Relaxed structures: Fm-3m Al(111) on P63/mmc Ta2GaC(0001)

16 cells of Al(111) on 13 of Ta2GaC(0001), with [1-10] along [7-5-20]; the film is strained by −0.8% and −0.8% in the plane and +0.8% along its normal. The learned potential PET-MAD placed the film on the substrate, for up to three pairs of terminations. DFT then relaxed up to 6 Å on each side of the interface, with the rest of the substrate held and the rest of the film rigid, and the same atoms of each slab alone.

The strained slab of Fm-3m Al(111) alone (Al96), relaxed in r2SCAN+rVV10:
96
Lattice="-3.0966 10.7269 0 -7.7415 -8.0451 0 0 0 25.6" pbc="T T F"
Al -7.347 -6.906 7.006
Al -5.412 -4.895 7.006
Al -8.121 -4.224 7.006
Al -3.477 -2.884 7.006
Al -6.186 -2.213 7.006
Al -8.896 -1.543 7.006
Al -1.541 -0.872 7.006
Al -4.251 -0.202 7.006
Al -6.96 0.468 7.006
Al -9.67 1.139 7.006
Al -2.315 1.809 7.006
Al -5.025 2.48 7.006
Al -7.734 3.15 7.006
Al -3.09 4.491 7.006
Al -5.799 5.162 7.006
Al -3.864 7.173 7.006
Al -6.963 -5.341 9.335
Al -5.027 -3.329 9.335
Al -7.737 -2.659 9.335
Al -3.092 -1.318 9.335
Al -5.801 -0.648 9.335
Al -8.511 0.023 9.335
Al -1.156 0.693 9.335
Al -3.866 1.364 9.335
Al -6.575 2.034 9.335
Al -9.285 2.705 9.335
Al -1.931 3.375 9.335
Al -4.64 4.045 9.335
Al -7.35 4.716 9.335
Al -2.705 6.057 9.335
Al -5.414 6.727 9.335
Al -3.479 8.738 9.335
Al -6.58 -3.775 11.643
Al -4.645 -1.764 11.643
Al -7.355 -1.093 11.643
Al -2.71 0.248 11.643
Al -5.419 0.918 11.643
Al -8.129 1.588 11.643
Al -0.774 2.259 11.643
Al -3.484 2.929 11.643
Al -6.194 3.6 11.643
Al -8.903 4.27 11.643
Al -1.549 4.941 11.643
Al -4.258 5.611 11.643
Al -6.968 6.282 11.643
Al -2.323 7.622 11.643
Al -5.032 8.293 11.643
Al -3.097 10.304 11.643
Al -7.355 -6.904 13.957
Al -5.419 -4.892 13.957
Al -8.129 -4.222 13.957
Al -3.484 -2.881 13.957
Al -6.194 -2.211 13.957
Al -8.903 -1.54 13.957
Al -1.549 -0.87 13.957
Al -4.258 -0.199 13.957
Al -6.968 0.471 13.957
Al -9.677 1.142 13.957
Al -2.323 1.812 13.957
Al -5.032 2.482 13.957
Al -7.742 3.153 13.957
Al -3.097 4.494 13.957
Al -5.806 5.164 13.957
Al -3.871 7.175 13.957
Al -6.966 -5.342 16.265
Al -5.031 -3.331 16.265
Al -7.74 -2.661 16.265
Al -3.095 -1.32 16.265
Al -5.805 -0.649 16.265
Al -8.514 0.021 16.265
Al -1.16 0.692 16.265
Al -3.87 1.362 16.265
Al -6.579 2.032 16.265
Al -9.289 2.703 16.265
Al -1.934 3.373 16.265
Al -4.644 4.044 16.265
Al -7.353 4.714 16.265
Al -2.708 6.055 16.265
Al -5.418 6.725 16.265
Al -3.483 8.737 16.265
Al -6.584 -3.78 18.594
Al -4.649 -1.769 18.594
Al -7.358 -1.099 18.594
Al -2.714 0.242 18.594
Al -5.423 0.913 18.594
Al -8.133 1.583 18.594
Al -0.778 2.254 18.594
Al -3.488 2.924 18.594
Al -6.197 3.595 18.594
Al -8.907 4.265 18.594
Al -1.552 4.935 18.594
Al -4.262 5.606 18.594
Al -6.971 6.276 18.594
Al -2.326 7.617 18.594
Al -5.036 8.287 18.594
Al -3.101 10.299 18.594
